Relaxed structures: Fm-3m Li2Se(111) on Fd-3m Si(111)

7 cells of Li2Se(111) on 9 of Si(111), with [12-3] along [10-1]; the film is strained by +3.4% and +3.4% in the plane and −1.2% along its normal. The learned potential PET-MAD placed the film on the substrate, for up to three pairs of terminations. DFT then relaxed up to 6 Å on each side of the interface, with the rest of the substrate held and the rest of the film rigid, and the same atoms of each slab alone.

The interface (9 H, 84 Li, 42 Se and 144 Si atoms), relaxed in r2SCAN+rVV10:
279
Lattice="11.5209 0 0 -5.7604 9.9774 0 0 0 60.48" pbc="T T F"
H 0.012 0.006 7.744
H 3.852 0.006 7.744
H 7.692 0.006 7.744
H -1.909 3.332 7.744
H 1.932 3.332 7.744
H 5.772 3.332 7.744
H -3.829 6.657 7.744
H 0.012 6.657 7.744
H 3.852 6.657 7.744
Si 0.009 0.004 9.238
Si 3.849 0.004 9.238
Si 7.689 0.004 9.238
Si -1.911 3.33 9.238
Si 1.929 3.33 9.238
Si 5.769 3.33 9.238
Si -3.832 6.656 9.238
Si 0.009 6.656 9.238
Si 3.849 6.656 9.238
Si 1.928 1.111 9.994
Si 5.768 1.111 9.994
Si 9.608 1.111 9.994
Si 0.008 4.437 9.994
Si 3.848 4.437 9.994
Si 7.688 4.437 9.994
Si -1.912 7.763 9.994
Si 1.928 7.763 9.994
Si 5.768 7.763 9.994
Si 1.929 1.112 12.343
Si 5.77 1.112 12.343
Si 9.61 1.112 12.343
Si 0.009 4.438 12.343
Si 3.85 4.438 12.343
Si 7.69 4.438 12.343
Si -1.911 7.764 12.343
Si 1.929 7.764 12.343
Si 5.77 7.764 12.343
Si 0.01 2.22 13.123
Si 3.85 2.22 13.123
Si 7.69 2.22 13.123
Si -1.91 5.546 13.123
Si 1.93 5.546 13.123
Si 5.77 5.546 13.123
Si -3.831 8.872 13.123
Si 0.01 8.872 13.123
Si 3.85 8.872 13.123
Si 0 2.217 15.47
Si 3.84 2.217 15.47
Si 7.681 2.217 15.47
Si -1.92 5.543 15.47
Si 1.92 5.543 15.47
Si 5.76 5.543 15.47
Si -3.84 8.869 15.47
Si 0 8.869 15.47
Si 3.84 8.869 15.47
Si 0 0 16.254
Si 3.84 0 16.254
Si 7.681 0 16.254
Si -1.92 3.326 16.254
Si 1.92 3.326 16.254
Si 5.76 3.326 16.254
Si -3.84 6.652 16.254
Si 0 6.652 16.254
Si 3.84 6.652 16.254
Si 0 0 18.605
Si 3.84 0 18.605
Si 7.681 0 18.605
Si -1.92 3.326 18.605
Si 1.92 3.326 18.605
Si 5.76 3.326 18.605
Si -3.84 6.652 18.605
Si 0 6.652 18.605
Si 3.84 6.652 18.605
Si 1.92 1.109 19.389
Si 5.76 1.109 19.389
Si 9.601 1.109 19.389
Si 0 4.434 19.389
Si 3.84 4.434 19.389
Si 7.681 4.434 19.389
Si -1.92 7.76 19.389
Si 1.92 7.76 19.389
Si 5.76 7.76 19.389
Si 1.92 1.109 21.741
Si 5.76 1.109 21.741
Si 9.601 1.109 21.741
Si 0 4.434 21.741
Si 3.84 4.434 21.741
Si 7.681 4.434 21.741
Si -1.92 7.76 21.741
Si 1.92 7.76 21.741
Si 5.76 7.76 21.741
Si 0 2.217 22.525
Si 3.84 2.217 22.525
Si 7.681 2.217 22.525
Si -1.92 5.543 22.525
Si 1.92 5.543 22.525
Si 5.76 5.543 22.525
Si -3.84 8.869 22.525
Si 0 8.869 22.525
Si 3.84 8.869 22.525
Si 0 2.217 24.876
Si 3.84 2.217 24.876
Si 7.681 2.217 24.876
Si -1.92 5.543 24.876
Si 1.92 5.543 24.876
Si 5.76 5.543 24.876
Si -3.84 8.869 24.876
Si 0 8.869 24.876
Si 3.84 8.869 24.876
Si 0 0 25.66
Si 3.84 0 25.66
Si 7.681 0 25.66
Si -1.92 3.326 25.66
Si 1.92 3.326 25.66
Si 5.76 3.326 25.66
Si -3.84 6.652 25.66
Si 0 6.652 25.66
Si 3.84 6.652 25.66
Si 7.682 0 28.012
Si 1.934 3.339 28.03
Si 5.754 3.327 28.012
Si 9.605 3.302 28.031
Si -0.024 6.654 28.031
Si 3.849 6.66 28.018
Si 7.666 6.653 28.019
Si -1.922 9.97 28.012
Si 5.761 9.961 28.018
Si 1.921 1.106 28.753
Si 5.757 1.107 28.771
Si 9.606 1.075 28.818
Si -0.002 4.431 28.799
Si 7.676 4.429 28.755
Si 3.861 4.456 28.818
Si -1.954 7.767 28.821
Si 1.916 7.761 28.752
Si 5.759 7.759 28.865
Si 1.927 1.19 31.09
Si 7.739 4.385 31.095
Si 1.841 7.725 31.093
Si 5.745 1.114 31.15
Si 9.637 1.117 31.195
Si -0.006 4.432 31.162
Si 3.803 4.464 31.192
Si -1.943 7.716 31.199
Si 5.754 7.759 31.285
Si 7.678 2.18 31.83
Si -0.04 8.882 31.821
Si 3.855 2.243 31.853
Si 5.838 5.482 31.943
Si 3.738 8.823 31.945
Si -3.841 8.975 31.945
Si 0.041 2.226 31.976
Si -1.939 5.494 31.98
Si 1.879 5.575 31.98
Li 0.004 4.43 33.873
Li 10.816 0.726 33.986
Li 3.544 5.682 33.989
Li -2.878 6.886 33.986
Li 3.325 1.594 34.291
Li 7.382 2.961 34.285
Li 0.782 8.741 34.281
Se 6.187 5.368 34.353
Se 3.462 8.574 34.354
Se -3.92 9.332 34.354
Se 5.752 1.103 35.211
Li 5.749 7.758 35.193
Se 9.773 2.631 35.294
Se 2.415 3.83 35.304
Se -0.702 6.837 35.292
Li 8.209 0.731 35.827
Li 4.842 3.421 35.825
Li -1.564 9.14 35.825
Li 0.595 2.434 36.063
Li -2.044 4.905 36.058
Li 1.413 5.957 36.065
Li 5.749 1.105 37.674
Li 9.781 2.491 37.766
Li 2.531 3.907 37.771
Li 6.569 5.395 37.783
Li -0.831 6.899 37.765
Li 3.291 8.227 37.784
Li -4.138 9.65 37.784
Se 5.748 7.757 38.36
Se 8.222 0.568 38.521
Se 4.978 3.517 38.521
Se -2.509 4.934 38.55
Se -1.716 9.21 38.52
Se 0.8 2.018 38.552
Se 1.669 6.344 38.553
Li 10.685 0.156 39.358
Li 3.279 1.581 39.358
Li 7.393 3.007 39.358
Li -0.013 4.432 39.358
Li 4.102 5.857 39.358
Li -3.305 7.283 39.358
Li 0.81 8.708 39.358
Li 8.217 0.629 41.089
Li 0.811 2.054 41.089
Li 4.926 3.48 41.089
Li -2.481 4.905 41.089
Li 1.634 6.33 41.089
Li 5.748 7.756 41.089
Li -1.658 9.181 41.089
Se 10.687 0.154 41.922
Se 3.28 1.58 41.922
Se 7.395 3.005 41.922
Se -0.011 4.43 41.922
Se 4.103 5.856 41.922
Se -3.303 7.281 41.922
Se 0.812 8.706 41.922
Li 5.748 1.106 42.754
Li 9.862 2.531 42.754
Li 2.456 3.957 42.754
Li 6.57 5.382 42.754
Li -0.836 6.808 42.754
Li 3.279 8.233 42.754
Li -4.127 9.658 42.754
Li 10.686 0.154 44.486
Li 3.28 1.579 44.486
Li 7.394 3.005 44.486
Li -0.012 4.43 44.486
Li 4.103 5.855 44.486
Li -3.304 7.28 44.486
Li 0.811 8.706 44.486
Se 5.749 1.105 45.318
Se 9.864 2.53 45.318
Se 2.458 3.955 45.318
Se 6.572 5.381 45.318
Se -0.834 6.806 45.318
Se 3.28 8.231 45.318
Se -4.126 9.657 45.318
Li 8.216 0.631 46.15
Li 0.81 2.056 46.15
Li 4.925 3.482 46.15
Li -2.482 4.907 46.15
Li 1.633 6.332 46.15
Li 5.748 7.758 46.15
Li -1.659 9.183 46.15
Li 5.748 1.104 47.882
Li 9.863 2.529 47.882
Li 2.457 3.955 47.882
Li 6.571 5.38 47.882
Li -0.835 6.805 47.882
Li 3.28 8.231 47.882
Li -4.127 9.656 47.882
Se 8.213 0.629 48.697
Se 0.807 2.054 48.697
Se 4.922 3.479 48.697
Se -2.485 4.905 48.697
Se 1.63 6.33 48.697
Se 5.745 7.755 48.697
Se -1.662 9.181 48.697
Li 10.683 0.155 49.54
Li 3.277 1.58 49.54
Li 7.391 3.006 49.54
Li -0.015 4.431 49.54
Li 4.099 5.856 49.54
Li -3.307 7.282 49.54
Li 0.808 8.707 49.54
Li 8.219 0.635 51.243
Li 0.813 2.061 51.243
Li 4.928 3.486 51.243
Li -2.479 4.911 51.243
Li 1.636 6.337 51.243
Li 5.75 7.762 51.243
Li -1.656 9.187 51.243
Se 10.684 0.155 52.105
Se 3.278 1.581 52.105
Se 7.392 3.006 52.105
Se -0.014 4.431 52.105
Se 4.101 5.857 52.105
Se -3.306 7.282 52.105
Se 0.809 8.707 52.105
Li 5.747 1.109 52.699
Li 9.861 2.535 52.699
Li 2.455 3.96 52.699
Li 6.57 5.386 52.699
Li -0.837 6.811 52.699
Li 3.278 8.236 52.699
Li -4.128 9.662 52.699

The strained slab of Fm-3m Li2Se(111) alone (84 Li and 42 Se atoms), relaxed in r2SCAN+rVV10:
126
Lattice="11.5209 0 0 -5.7604 9.9774 0 0 0 32" pbc="T T F"
Li 10.682 0.155 6.928
Li 3.279 1.579 6.927
Li 7.393 3.006 6.926
Li -0.014 4.431 6.935
Li 4.101 5.856 6.929
Li -3.305 7.279 6.928
Li 0.81 8.707 6.928
Se 5.748 1.103 7.515
Se 9.862 2.528 7.517
Se 2.456 3.954 7.516
Se 6.569 5.38 7.515
Se -0.836 6.805 7.517
Se 3.279 8.229 7.516
Se -4.128 9.654 7.515
Li 8.217 0.631 8.371
Li 0.813 2.054 8.371
Li 4.926 3.482 8.372
Li -2.482 4.906 8.372
Li 1.635 6.333 8.37
Li 5.748 7.757 8.371
Li -1.657 9.182 8.37
Li 5.746 1.104 10.076
Li 9.861 2.53 10.076
Li 2.452 3.955 10.076
Li 6.567 5.381 10.078
Li -0.839 6.806 10.078
Li 3.276 8.23 10.077
Li -4.127 9.655 10.078
Se 8.214 0.628 10.918
Se 0.809 2.054 10.918
Se 4.925 3.479 10.918
Se -2.482 4.904 10.917
Se 1.631 6.33 10.917
Se 5.746 7.755 10.918
Se -1.661 9.181 10.917
Li 10.683 0.156 11.732
Li 3.277 1.581 11.732
Li 7.392 3.007 11.732
Li -0.015 4.432 11.732
Li 4.1 5.857 11.732
Li -3.306 7.283 11.732
Li 0.808 8.708 11.732
Li 8.215 0.629 13.464
Li 0.809 2.054 13.464
Li 4.924 3.48 13.464
Li -2.482 4.905 13.464
Li 1.632 6.33 13.464
Li 5.747 7.756 13.464
Li -1.66 9.181 13.464
Se 10.685 0.154 14.296
Se 3.279 1.58 14.296
Se 7.393 3.005 14.296
Se -0.013 4.43 14.296
Se 4.102 5.856 14.296
Se -3.305 7.281 14.296
Se 0.81 8.706 14.296
Li 5.746 1.106 15.128
Li 9.86 2.531 15.128
Li 2.454 3.957 15.128
Li 6.569 5.382 15.128
Li -0.838 6.808 15.128
Li 3.277 8.233 15.128
Li -4.129 9.658 15.128
Li 10.684 0.154 16.86
Li 3.278 1.579 16.86
Li 7.393 3.005 16.86
Li -0.014 4.43 16.86
Li 4.101 5.855 16.86
Li -3.305 7.28 16.86
Li 0.809 8.706 16.86
Se 5.747 1.105 17.692
Se 9.862 2.53 17.692
Se 2.456 3.955 17.692
Se 6.57 5.381 17.692
Se -0.836 6.806 17.692
Se 3.279 8.231 17.692
Se -4.128 9.657 17.692
Li 8.215 0.631 18.524
Li 0.808 2.056 18.524
Li 4.923 3.482 18.524
Li -2.483 4.907 18.524
Li 1.631 6.332 18.524
Li 5.746 7.758 18.524
Li -1.66 9.183 18.524
Li 5.747 1.104 20.256
Li 9.861 2.529 20.256
Li 2.455 3.955 20.256
Li 6.57 5.38 20.256
Li -0.837 6.805 20.256
Li 3.278 8.231 20.256
Li -4.128 9.656 20.256
Se 8.212 0.629 21.071
Se 0.805 2.054 21.071
Se 4.92 3.479 21.071
Se -2.486 4.905 21.071
Se 1.628 6.33 21.071
Se 5.743 7.755 21.071
Se -1.663 9.181 21.071
Li 10.681 0.155 21.914
Li 3.275 1.58 21.914
Li 7.389 3.006 21.914
Li -0.017 4.431 21.914
Li 4.098 5.856 21.914
Li -3.309 7.282 21.914
Li 0.806 8.707 21.914
Li 8.217 0.635 23.617
Li 0.811 2.061 23.617
Li 4.926 3.486 23.617
Li -2.48 4.911 23.617
Li 1.634 6.337 23.617
Li 5.749 7.762 23.617
Li -1.658 9.187 23.617
Se 10.682 0.155 24.479
Se 3.276 1.581 24.479
Se 7.391 3.006 24.479
Se -0.016 4.431 24.479
Se 4.099 5.857 24.479
Se -3.307 7.282 24.479
Se 0.807 8.707 24.479
Li 5.745 1.109 25.074
Li 9.86 2.535 25.074
Li 2.453 3.96 25.074
Li 6.568 5.386 25.074
Li -0.838 6.811 25.074
Li 3.276 8.236 25.074
Li -4.13 9.662 25.074
